Relaxed point defects in Bi14MoO24 (P1)

Each is one defect in a periodic cell, named by the atoms that it adds and removes. Nearby atoms may have rearranged, and its site needn't be the most stable one. Unless it was free, the lattice is the bulk crystal's, which may come from another functional.

One interstitial Li atom (Bi28LiMo2O48, charge +1), loosely relaxed in r2SCAN:
79
Lattice="-4.4183 4.3373 8.6306 4.3179 -4.4639 8.6253 8.7987 8.7839 -0.0064" pbc="T T T"
O 7.637 7.535 1.275
O 4.812 6.147 1.377
O 3.293 3.226 1.492
O 0.438 1.62 1.554
Bi 4.316 4.525 2.833
Bi 6.053 8.031 2.79
Bi 2.466 0.92 3.059
O 6.996 9.814 3.647
O 6.879 5.347 3.746
O 2.537 5.405 3.7
O 3.889 2.466 4.236
O 1.432 -0.654 4.408
O 4.129 -0.193 4.423
O 1.1 2.036 4.441
Mo 6.99 5.495 5.506
Bi 5.084 1.338 5.746
Bi 3.092 7.255 5.749
Bi 5.074 10.269 5.723
Bi 2.998 -1.576 5.757
Bi 0.031 0.498 5.811
Bi 2.109 3.47 5.795
O 7.313 7.191 5.924
O -0.213 4.518 5.965
O 8.3 4.443 6.078
O 5.429 5.017 6.176
O 1.466 -0.624 7.089
O 4.132 -0.2 7.114
O 3.678 2.435 7.084
O 1.488 8.071 7.133
O 4.17 8.716 7.059
O 1.021 2.093 7.189
O 7.037 0.89 7.846
O 2.571 5.312 7.786
O 11.332 5.34 7.82
O 7.068 9.736 7.852
Bi 2.617 0.935 8.466
Bi 2.645 9.84 8.495
Bi 4.294 -4.418 8.637
Bi 4.339 4.356 8.64
Bi 0.815 6.28 8.567
Bi 6.048 7.978 8.597
Bi 6.033 -0.85 8.655
Bi -0.84 2.738 8.702
Bi 7.898 2.723 8.656
Bi 9.563 6.278 8.663
O 4.771 0.283 9.929
O 3.198 3.085 9.925
O 4.777 9.062 9.893
O 1.864 -1.303 10
O 0.335 1.706 10.118
O -2.512 3.116 10.134
O 6.275 3.126 10.128
O 9.124 4.643 10.077
O 4.775 5.963 10.102
O 1.759 7.328 10.138
O 7.626 7.529 10.077
O 0.404 4.701 10.184
Bi 3.492 -1.704 11.43
Bi 5.145 1.879 11.401
Bi 1.618 3.435 11.397
Li 0.84 6.143 11.412
Bi 3.592 7.083 11.44
Bi 5.173 10.645 11.402
Bi 8.671 8.731 11.466
Bi 6.898 5.291 11.696
O 2.417 5.408 12.229
O 6.877 9.64 12.292
O 2.455 0.884 12.362
O 8.523 4.219 13.006
O 5.312 6.376 13.018
O 7.968 6.871 13.035
O 5.859 3.73 13.065
Mo 2.639 0.946 14.124
Bi 6.358 7.804 14.385
Bi 4.396 4.769 14.454
O 2.77 2.648 14.606
O 1.2 0.205 14.817
O 5.368 6.333 15.763
O 7.983 6.866 15.766

One interstitial Li atom (Bi28LiMo2O48, charge -1), loosely relaxed in r2SCAN:
79
Lattice="-4.4183 4.3373 8.6306 4.3179 -4.4639 8.6253 8.7987 8.7839 -0.0064" pbc="T T T"
O 3.277 3.073 1.394
O 7.781 7.562 1.37
O 4.659 6.132 1.539
O 0.477 1.59 1.569
Bi 4.366 4.222 2.795
Bi 6.125 8.022 2.84
Bi 2.405 0.902 2.999
O 2.606 5.336 3.537
O 6.938 9.876 3.635
O 6.829 5.249 3.73
O 1.394 -0.636 4.354
O 4.122 -0.188 4.395
O 0.994 2.042 4.397
O 3.642 2.531 4.4
Mo 7.06 5.386 5.482
Bi 3.029 -1.636 5.729
Bi 5.008 1.368 5.705
Bi 5.523 10.601 5.677
Bi -0.002 0.459 5.773
Bi 2.071 3.441 5.787
Bi 3.035 7.209 5.763
O 7.359 7.086 5.885
O 8.445 4.392 5.97
O 5.574 4.825 6.256
O -0.65 4.733 6.483
O 1.424 -0.643 7.091
O 4.117 -0.194 7.076
O 0.975 2.039 7.136
O 3.605 2.455 7.091
O 1.437 8.124 7.085
O 4.078 8.394 7.251
O 6.994 0.871 7.839
O 2.552 5.199 7.839
O 11.382 5.333 7.821
O 7.012 9.708 7.778
Bi 2.745 9.659 8.445
Bi 2.496 0.876 8.462
Bi 6.034 7.931 8.521
Bi 5.973 -0.877 8.588
Bi 7.968 2.651 8.586
Bi -4.394 4.329 8.613
Bi 0.79 6.229 8.613
Bi -0.844 2.712 8.653
Bi 4.333 4.304 8.658
Bi 9.58 6.233 8.65
O 1.897 -1.3 9.936
O 4.716 0.209 9.908
O 4.836 9.061 9.861
O 0.393 1.571 9.983
O 3.287 3.04 10.049
O 0.374 4.557 10.015
O 9.23 4.568 10.04
O 1.863 7.437 9.991
O 7.673 7.495 10.034
O 4.742 5.959 10.062
O 6.34 2.999 10.169
O -2.454 3.127 10.186
Bi 3.504 -1.679 11.441
Bi 5.039 1.813 11.373
Li 7.714 2.433 11.39
Bi 1.569 3.521 11.419
Bi 3.528 7.038 11.395
Bi 8.717 8.693 11.436
Bi 5.197 10.627 11.395
Bi 6.945 5.294 11.715
O 2.491 5.335 12.231
O 6.968 9.692 12.276
O 2.539 0.866 12.46
O 8.341 3.75 12.65
O 5.748 3.688 13.031
O 5.415 6.371 13.039
O 8.086 6.788 12.975
Mo 2.393 1.117 14.21
Bi 4.383 4.798 14.393
Bi 6.509 7.732 14.417
O 2.764 2.832 14.487
O 0.675 1.025 14.713
O 5.396 6.359 15.807
O 8.108 6.788 15.788

One interstitial Li atom (Bi28LiMo2O48, atomic moments summing to 0.7 μB), loosely relaxed in r2SCAN:
79
Lattice="-4.4183 4.3373 8.6306 4.3179 -4.4639 8.6253 8.7987 8.7839 -0.0064" pbc="T T T"
O 7.773 7.554 1.323
O 3.282 3.084 1.409
O 4.667 6.146 1.54
O 0.455 1.57 1.569
Bi 4.376 4.246 2.802
Bi 6.147 8.032 2.813
Bi 2.437 0.906 3.02
O 2.637 5.38 3.571
O 6.827 5.264 3.73
O 6.93 9.875 3.674
O 1.417 -0.648 4.361
O 4.131 -0.168 4.392
O 1.004 2.032 4.406
O 3.643 2.535 4.408
Mo 7.043 5.406 5.483
Bi 3.025 -1.608 5.724
Bi 5.02 1.382 5.715
Bi 0.014 0.452 5.774
Bi 2.087 3.429 5.792
Bi 3.059 7.233 5.756
Bi 5.34 10.407 5.753
O 7.304 7.114 5.883
O 8.438 4.427 5.979
O 5.562 4.828 6.245
O -0.797 4.618 6.478
O 1.452 -0.651 7.086
O 4.135 -0.188 7.073
O 0.984 2.027 7.143
O 3.614 2.46 7.102
O 1.477 8.13 7.099
O 4.144 8.608 7.085
O 7.003 0.873 7.837
O 2.584 5.236 7.841
O 11.381 5.317 7.807
O 6.992 9.68 7.775
Bi 2.725 9.702 8.44
Bi 2.518 0.873 8.461
Bi 5.995 -0.867 8.601
Bi 7.961 2.664 8.596
Bi 0.808 6.225 8.623
Bi 9.594 6.226 8.644
Bi 6.039 7.914 8.567
Bi -0.841 2.683 8.668
Bi 4.344 4.311 8.666
O 1.903 -1.314 9.936
O 4.74 0.211 9.92
O 4.811 9.05 9.861
O 0.383 1.54 9.987
O 0.394 4.545 10.007
O 9.228 4.569 10.027
O 1.868 7.436 9.991
O 7.654 7.484 10.041
O 3.299 3.047 10.056
O 4.753 5.96 10.085
O 6.354 3.016 10.195
O -2.455 3.122 10.177
Bi 3.506 -1.703 11.427
Bi 5.059 1.815 11.38
Li 7.749 2.473 11.409
Bi 1.589 3.533 11.426
Bi 3.526 7.049 11.406
Bi 8.707 8.7 11.425
Bi 5.201 10.621 11.385
Bi 6.92 5.305 11.713
O 2.5 5.335 12.244
O 6.947 9.657 12.264
O 2.548 0.784 12.434
O 8.39 3.817 12.687
O 5.783 3.691 13.042
O 5.386 6.375 13.039
O 8.057 6.759 13.025
Mo 2.369 1.111 14.17
O 2.742 2.824 14.432
Bi 4.401 4.8 14.404
Bi 6.469 7.768 14.41
O 0.665 0.869 14.607
O 5.392 6.372 15.814
O 8.078 6.821 15.783
Bi -0.072 -0.11 17.241
